Relaxed point defects in Tb2Ge2O7 (P41212)

Each is one defect in a periodic cell, named by the atoms that it adds and removes. Nearby atoms may have rearranged, and its site needn't be the most stable one. Unless it was free, the lattice is the bulk crystal's, which may come from another functional.

F in place of one O atom (FGe16O55Tb16, charge -1), loosely relaxed in r2SCAN+rVV10:
88
Lattice="6.8127 6.8127 0 -6.8127 6.8127 0 0 0 12.4208" pbc="T T T"
O 1.92 8.975 0.065
O -4.694 5.875 0.525
O 2.143 5.853 0.483
O -0.461 4.506 0.897
O -0.453 11.325 0.861
Tb -2.597 5.815 1.401
Ge 0.668 5.798 1.42
Tb 4.217 5.807 1.384
O -2.903 10.431 1.527
Ge 0.653 12.592 1.476
O -2.921 3.631 1.635
O -0.565 7.033 1.556
O 6.246 7.033 1.553
Ge -4.125 9.18 1.582
Tb -0.86 9.217 1.622
Tb -0.898 2.402 1.673
Ge 2.671 9.188 1.671
O -3.014 7.913 2.188
O 3.797 7.903 2.216
O 1.212 2.413 2.529
O 1.199 9.205 2.61
O 1.406 5.471 3.031
O -5.447 5.452 3.083
O 4.397 5.539 3.618
O -2.466 5.547 3.663
O -1.127 2.939 3.977
O -1.12 9.755 3.97
Tb 4.399 7.619 4.509
Tb -2.424 7.682 4.497
Ge -2.397 4.055 4.577
O -0.234 7.283 4.606
O -3.677 9.725 4.589
Ge -2.365 10.888 4.584
O -0.228 0.475 4.656
Ge -5.772 6.08 4.727
Ge 1.044 6.089 4.664
O 3.154 9.649 4.655
Tb 0.978 2.496 4.755
Tb 0.959 9.277 4.858
O -4.517 7.216 5.317
O 2.32 7.135 5.372
O 0.893 4.621 5.611
O 0.964 11.402 5.646
O -2.015 4.707 6.21
O 4.78 4.793 6.184
O -2.227 8.162 6.632
O 4.725 7.982 6.685
O 0.514 2.214 7.076
O 0.587 8.863 7.123
Ge -0.737 7.454 7.483
Tb -4.181 7.943 7.62
Ge -0.663 0.974 7.69
O -6.337 6.475 7.745
Tb 2.723 7.857 7.695
Tb 0.622 4.329 7.797
Ge -2.751 4.523 7.829
O 2.906 10.031 7.839
O 2.777 3.457 7.852
Ge 4.199 4.499 7.862
Tb 0.837 11.061 7.88
O -3.85 5.799 8.382
O 3.818 6.046 8.609
F 1.365 6.234 8.577
O -1.173 10.811 8.736
O -1.318 4.422 8.822
O -1.491 7.937 9.178
O -1.242 1.506 9.297
O -4.443 8.111 9.826
O 2.547 8.151 9.939
O 1.038 3.869 10.162
O 1.112 10.717 10.217
Tb 2.39 5.994 10.634
Tb -4.448 6.013 10.699
Ge 2.311 2.771 10.767
O 3.584 3.969 10.837
Ge -1.109 7.508 10.84
Ge 5.714 7.54 10.902
Ge 2.354 9.606 10.873
O 0.171 13.142 10.868
O -3.208 4.014 10.96
Tb -1.019 4.312 11.03
O 0.191 6.332 11.027
Tb -1.035 11.108 10.95
O 4.478 6.413 11.541
O -2.363 6.423 11.556
O -1.022 9.001 11.785
O -1.058 2.187 11.878
O 1.982 2.083 12.387

F in place of one O atom (FGe16O55Tb16, atomic moments summing to 0.8 μB), relaxed in r2SCAN+rVV10:
88
Lattice="6.8127 6.8127 0 -6.8127 6.8127 0 0 0 12.4208" pbc="T T T"
O 1.994 8.901 0.023
O -4.663 5.836 0.536
O 2.155 5.84 0.542
O -0.443 4.504 0.875
O -0.437 11.314 0.868
Tb -2.565 5.808 1.393
Tb 4.255 5.804 1.396
Ge 0.676 5.77 1.474
O 6.275 7.032 1.516
Ge 0.674 12.582 1.476
O -2.899 3.623 1.591
O -0.538 7.026 1.57
Ge -4.111 9.18 1.618
Ge 2.702 9.174 1.639
O -2.891 10.435 1.561
Tb -0.872 2.402 1.67
Tb -0.857 9.212 1.655
O -2.99 7.909 2.195
O 3.83 7.904 2.212
O 1.217 2.409 2.549
O 1.229 9.198 2.583
O 1.339 5.414 3.106
O 1.334 12.24 3.099
O -2.458 5.565 3.621
O 4.398 5.564 3.629
O -1.116 2.982 3.989
O -1.11 9.766 3.965
Tb -2.434 7.673 4.484
Tb 4.402 7.652 4.505
Ge -2.395 4.098 4.571
O -3.676 9.728 4.553
Ge -2.37 10.892 4.56
O -0.223 0.52 4.668
Ge -5.784 6.105 4.724
Ge 1.036 6.113 4.717
O -0.246 7.306 4.713
O 3.17 9.679 4.656
Tb 0.978 2.557 4.777
Tb 0.979 9.329 4.811
O -4.516 7.226 5.314
O 2.306 7.206 5.358
O 0.937 4.674 5.718
O 0.959 11.432 5.66
O -2.099 4.855 6.171
O -2.051 11.568 6.181
O -2.267 8.223 6.634
O 4.7 7.843 6.714
O 0.48 2.273 7.109
O 0.531 8.953 7.139
Ge -0.799 7.743 7.555
Tb -4.25 7.833 7.617
Ge -0.657 1.006 7.685
O -6.285 6.536 7.735
Tb 2.673 7.853 7.667
O 2.866 3.209 7.844
Ge 4.146 4.408 7.819
Ge -2.683 4.495 7.819
O 2.94 10.024 7.798
Tb 0.915 4.341 7.921
Tb 0.883 11.149 7.89
F 0.848 6.551 8.283
O -3.8 5.748 8.427
O 3.137 5.735 8.443
O -1.197 4.403 8.742
O -1.19 11.075 8.743
O -1.428 8.095 9.239
O 5.427 8.147 9.281
O -4.435 8.073 9.852
O 2.5 8.085 9.896
O 1.102 3.861 10.208
O 1.119 10.668 10.203
Tb -4.424 5.977 10.722
Tb 2.391 5.975 10.708
Ge 2.364 2.73 10.802
Ge 2.377 9.557 10.829
O 3.625 3.942 10.859
O -3.177 3.96 10.876
Ge -1.069 7.508 10.881
Ge 5.75 7.506 10.921
O 0.203 13.11 10.873
Tb -0.998 4.291 10.999
O 0.211 6.312 10.957
Tb -1.001 11.081 10.984
O -2.326 6.396 11.523
O 4.492 6.384 11.528
O -0.995 8.98 11.833
O -1 2.176 11.851
O 2.023 2.052 12.417

F in place of one O atom (FGe16O55Tb16, charge +1), loosely relaxed in r2SCAN+rVV10:
88
Lattice="6.8127 6.8127 0 -6.8127 6.8127 0 0 0 12.4208" pbc="T T T"
O 2.154 5.829 0.577
O -4.658 5.888 0.555
O -0.45 4.493 0.883
O -0.424 11.309 0.897
Tb -2.555 5.789 1.411
Tb 4.262 5.813 1.432
Ge 0.672 5.745 1.507
Ge 0.682 12.584 1.498
O -2.92 3.612 1.554
O -0.533 7.013 1.566
O 6.274 7.024 1.559
Ge 2.697 9.149 1.616
O -2.878 10.438 1.587
Tb -0.912 2.394 1.686
Ge -4.062 9.173 1.676
Tb -0.846 9.198 1.684
O -2.967 7.893 2.221
O 3.825 7.902 2.236
O 1.218 2.401 2.484
O 1.23 9.213 2.565
O 1.324 5.375 3.128
O 1.356 12.231 3.11
O -2.439 5.554 3.645
O 4.373 5.553 3.683
O -1.114 2.971 3.986
O -1.123 9.759 3.994
Tb -2.397 7.636 4.513
Tb 4.398 7.665 4.533
Ge -2.378 4.087 4.592
O -3.662 9.654 4.62
Ge -2.398 10.869 4.583
O -0.227 0.523 4.669
Ge -5.793 6.104 4.721
Ge 1.048 6.109 4.732
O -0.223 7.311 4.704
O 3.174 9.691 4.666
Tb 0.971 2.543 4.757
Tb 0.984 9.358 4.793
O -4.51 7.211 5.309
O 2.303 7.242 5.323
O 1.042 4.628 5.677
O 0.936 11.45 5.67
O -2.011 4.759 6.214
O -2.144 11.462 6.251
O -2.202 7.853 6.742
O 4.646 7.789 6.773
O 0.47 2.311 7.094
O 0.408 9.139 7.106
Tb -4.291 7.732 7.562
Tb 2.523 7.819 7.615
Ge -0.682 1.058 7.697
O -6.312 6.581 7.705
O 0.467 6.622 7.716
Ge -0.732 7.895 7.694
Ge -2.739 4.439 7.816
O 2.866 9.993 7.767
Tb 0.747 4.47 7.867
Ge 4.091 4.479 7.905
Tb 0.845 11.218 7.905
O 2.941 3.115 8.223
O -3.865 5.703 8.408
O 2.908 5.702 8.413
O -1.28 4.405 8.778
O -1.237 11.249 8.808
O -1.317 1.396 9.33
O -1.433 8.173 9.318
O 2.43 8.05 9.844
O -4.476 7.977 9.856
Ge 2.538 2.856 10.131
O 1.103 3.894 10.117
O 1.11 10.64 10.211
Tb -4.406 5.915 10.75
Tb 2.39 5.999 10.782
Ge 2.37 9.512 10.804
O -3.172 3.901 10.874
O 3.648 3.965 10.859
O 0.208 6.29 10.862
Ge -1.06 7.494 10.935
Ge 5.799 7.497 10.942
O 0.228 13.078 10.894
Tb -0.984 4.238 11.006
Tb -0.97 11.079 11.041
O -2.313 6.366 11.537
O 4.511 6.405 11.553
O -0.896 2.154 11.887
O -0.969 8.968 11.875
O 2.044 8.798 12.411
F -4.558 8.875 12.39

F in place of one O atom (FGe16O55Tb16, charge +1), loosely relaxed in HSE06:
88
Lattice="6.8127 6.8127 0 -6.8127 6.8127 0 0 0 12.4208" pbc="T T T"
O -4.652 5.837 0.556
O 2.158 5.84 0.558
O -0.43 4.51 0.872
O -0.432 11.322 0.872
Tb -2.555 5.805 1.425
Tb 4.267 5.811 1.418
Ge 0.678 5.769 1.486
O -0.526 7.035 1.517
O 6.287 7.03 1.529
Ge 0.68 12.581 1.485
O -2.874 3.619 1.557
Ge -4.083 9.179 1.622
Ge 2.733 9.17 1.601
O -2.874 10.438 1.574
Tb -0.848 2.405 1.674
Tb -0.854 9.227 1.681
O -2.969 7.914 2.224
O 3.842 7.913 2.22
O 1.25 2.437 2.55
O 1.255 9.239 2.537
O 1.317 5.457 3.122
O 1.322 12.261 3.115
O 4.367 5.566 3.649
O -2.436 5.561 3.65
O -1.104 2.974 3.985
O -1.109 9.782 3.99
Tb -2.42 7.659 4.496
Tb 4.411 7.661 4.506
Ge -2.367 4.086 4.585
O -3.635 9.687 4.639
Ge -2.378 10.899 4.574
O -0.217 0.534 4.693
Ge -5.78 6.125 4.734
Ge 1.036 6.136 4.734
O -0.222 7.351 4.726
Tb 1.009 9.379 4.746
O 3.19 9.684 4.653
Tb 0.994 2.563 4.768
O -4.508 7.235 5.33
O 2.297 7.245 5.362
O 0.96 4.68 5.709
O 0.959 11.456 5.671
O -2.062 4.769 6.201
O 4.727 4.754 6.199
O 4.674 7.801 6.748
O -2.177 7.805 6.756
O 0.45 2.29 7.11
O 0.494 9.068 7.137
Tb -4.289 7.8 7.633
Tb 2.656 7.864 7.622
Ge -0.677 1.033 7.701
O -6.287 6.588 7.747
Ge -0.778 8.025 7.716
O 2.886 3.169 7.796
Ge -2.706 4.472 7.83
Ge 4.066 4.458 7.819
F 0.4 6.604 7.753
O 2.907 10.016 7.79
Tb 0.874 4.312 7.914
Tb 0.879 11.243 7.905
O -3.838 5.718 8.427
O 2.903 5.709 8.387
O -1.256 11.163 8.733
O -1.219 4.415 8.75
O -1.341 8.149 9.348
O 5.446 8.142 9.309
O 2.408 8.049 9.833
O -4.368 8.052 9.863
O 1.106 3.822 10.194
O 1.102 10.646 10.186
Ge 2.38 2.717 10.797
O -3.181 3.926 10.81
O 3.63 3.939 10.827
Tb -4.4 5.96 10.752
Tb 2.419 5.957 10.759
O 0.231 6.276 10.831
Ge 2.371 9.531 10.774
Ge 5.782 7.489 10.939
O 0.224 13.091 10.861
Tb -0.999 4.247 10.998
Ge -1.02 7.479 10.983
Tb -0.995 11.073 10.991
O -2.288 6.365 11.544
O 4.517 6.375 11.529
O -0.961 2.156 11.861
O -0.959 8.974 11.87
O -4.733 8.868 12.417
O 2.088 8.852 12.394

F in place of one O atom (FGe16O55Tb16, atomic moments summing to 0.7 μB), loosely relaxed in HSE06:
88
Lattice="6.8127 6.8127 0 -6.8127 6.8127 0 0 0 12.4208" pbc="T T T"
O 2.025 8.926 0.021
O -4.665 5.85 0.544
O 2.154 5.854 0.548
O -0.444 4.513 0.872
O -0.437 11.323 0.866
Tb -2.566 5.816 1.403
Tb 4.254 5.811 1.404
Ge 0.67 5.779 1.468
O 6.272 7.036 1.511
Ge 0.669 12.59 1.473
O -2.893 3.628 1.596
O -0.542 7.032 1.558
Ge -4.105 9.19 1.623
Tb -0.86 9.22 1.65
Ge 2.709 9.183 1.642
O -2.887 10.441 1.568
Tb -0.872 2.409 1.663
O -2.99 7.919 2.197
O 3.831 7.915 2.216
O 1.217 2.425 2.539
O 1.23 9.214 2.572
O 1.31 5.442 3.106
O 1.308 12.268 3.101
O -2.469 5.564 3.631
O 4.382 5.563 3.639
O -1.124 2.979 3.989
O -1.12 9.764 3.965
Tb -2.448 7.677 4.488
Tb 4.395 7.65 4.513
Ge -2.402 4.092 4.568
O -3.683 9.725 4.552
O 3.168 9.676 4.648
Ge -2.38 10.886 4.557
O -0.23 0.524 4.676
Ge -5.795 6.112 4.729
Ge 1.025 6.118 4.72
O -0.252 7.311 4.716
Tb 0.971 2.553 4.768
Tb 0.975 9.33 4.799
O -4.527 7.227 5.315
O 2.294 7.207 5.357
O 0.924 4.677 5.713
O 0.944 11.433 5.651
O -2.122 4.827 6.173
O -2.077 11.539 6.183
O -2.272 8.194 6.647
O 4.698 7.822 6.726
O 0.477 2.262 7.107
O 0.54 8.949 7.129
Tb -4.258 7.826 7.621
Ge -0.79 7.756 7.556
Ge -0.653 0.995 7.682
O -6.282 6.532 7.731
Tb 2.67 7.845 7.675
O 2.862 3.206 7.846
Ge 4.141 4.402 7.824
Ge -2.689 4.486 7.822
O 2.933 10.02 7.803
Tb 0.914 4.325 7.917
Tb 0.879 11.148 7.881
F 0.854 6.539 8.272
O -3.798 5.742 8.429
O 3.14 5.727 8.446
O -1.199 4.39 8.733
O -1.19 11.067 8.737
O -1.397 8.067 9.245
O 5.457 8.124 9.285
O -4.414 8.075 9.859
O 2.51 8.088 9.902
O 1.112 3.86 10.203
O 1.128 10.669 10.196
Tb -4.414 5.978 10.728
Tb 2.4 5.976 10.712
Ge 2.375 2.736 10.798
O 3.631 3.946 10.85
Ge 2.385 9.563 10.824
O -3.172 3.964 10.866
Ge -1.06 7.498 10.889
Ge 5.76 7.498 10.927
O 0.209 13.104 10.881
Tb -0.992 4.288 10.995
O 0.215 6.303 10.96
Tb -0.994 11.08 10.979
O -2.317 6.392 11.527
O 4.502 6.383 11.531
O -0.985 2.173 11.844
O -0.981 8.978 11.824
O 2.051 2.08 12.417

F in place of one O atom (FGe16O55Tb16, charge -1), relaxed in HSE06:
88
Lattice="6.8127 6.8127 0 -6.8127 6.8127 0 0 0 12.4208" pbc="T T T"
O 1.957 8.991 0.059
O -4.688 5.883 0.534
O 2.147 5.864 0.495
O -0.457 4.514 0.895
O -0.448 11.33 0.862
Tb -2.589 5.823 1.408
Ge 0.667 5.804 1.42
Tb 4.224 5.815 1.387
O -0.562 7.039 1.54
O 6.248 7.037 1.542
O -2.895 10.438 1.539
Ge 0.652 12.598 1.471
O -2.912 3.636 1.634
Ge -4.116 9.189 1.587
Tb -0.859 9.224 1.627
Tb -0.895 2.409 1.666
Ge 2.682 9.196 1.67
O -3.012 7.922 2.19
O 3.803 7.912 2.214
O 1.215 2.427 2.52
O 1.205 9.221 2.596
O 1.373 5.499 3.041
O -5.477 5.476 3.085
O 4.377 5.541 3.628
O -2.473 5.551 3.672
O -1.133 2.943 3.972
O -1.132 9.754 3.975
Tb 4.39 7.627 4.514
Tb -2.436 7.689 4.507
Ge -2.4 4.056 4.574
O -0.242 7.299 4.619
O -3.685 9.723 4.587
O 3.155 9.652 4.642
Ge -2.377 10.885 4.582
O -0.238 0.485 4.664
Tb 0.971 2.501 4.745
Ge -5.786 6.089 4.73
Ge 1.029 6.101 4.675
Tb 0.96 9.282 4.847
O -4.532 7.224 5.31
O 2.311 7.141 5.367
O 0.88 4.628 5.611
O 0.951 11.406 5.634
O -2.033 4.677 6.213
O 4.758 4.762 6.185
O -2.249 8.128 6.648
O 4.715 7.957 6.696
O 0.508 2.207 7.073
O 0.58 8.875 7.112
Ge -0.737 7.465 7.495
Tb -4.196 7.933 7.623
Ge -0.664 0.967 7.687
O -6.347 6.469 7.736
Tb 2.714 7.856 7.702
Tb 0.628 4.316 7.799
Ge -2.755 4.511 7.831
O 2.893 10.031 7.841
O 2.771 3.447 7.851
Ge 4.185 4.496 7.863
Tb 0.832 11.065 7.868
O -3.837 5.794 8.383
O 3.795 6.035 8.596
F 1.367 6.215 8.566
O -1.176 10.833 8.73
O -1.316 4.388 8.809
O -1.454 7.933 9.2
O -1.227 1.468 9.301
O -4.413 8.11 9.835
O 2.537 8.146 9.941
O 1.044 3.859 10.17
O 1.119 10.712 10.208
Tb 2.394 5.991 10.631
Tb -4.434 6.005 10.705
Ge 2.325 2.774 10.764
O 3.591 3.974 10.827
O -3.201 4.01 10.938
Ge -1.097 7.503 10.859
Ge 5.73 7.526 10.908
Ge 2.362 9.607 10.862
Tb -1.026 11.099 10.946
O 0.183 13.129 10.875
Tb -1.009 4.307 11.028
O 0.192 6.319 11.025
O 4.489 6.407 11.538
O -2.352 6.417 11.561
O -1.011 9 11.791
O -1.037 2.179 11.871
O 2.017 2.104 12.387
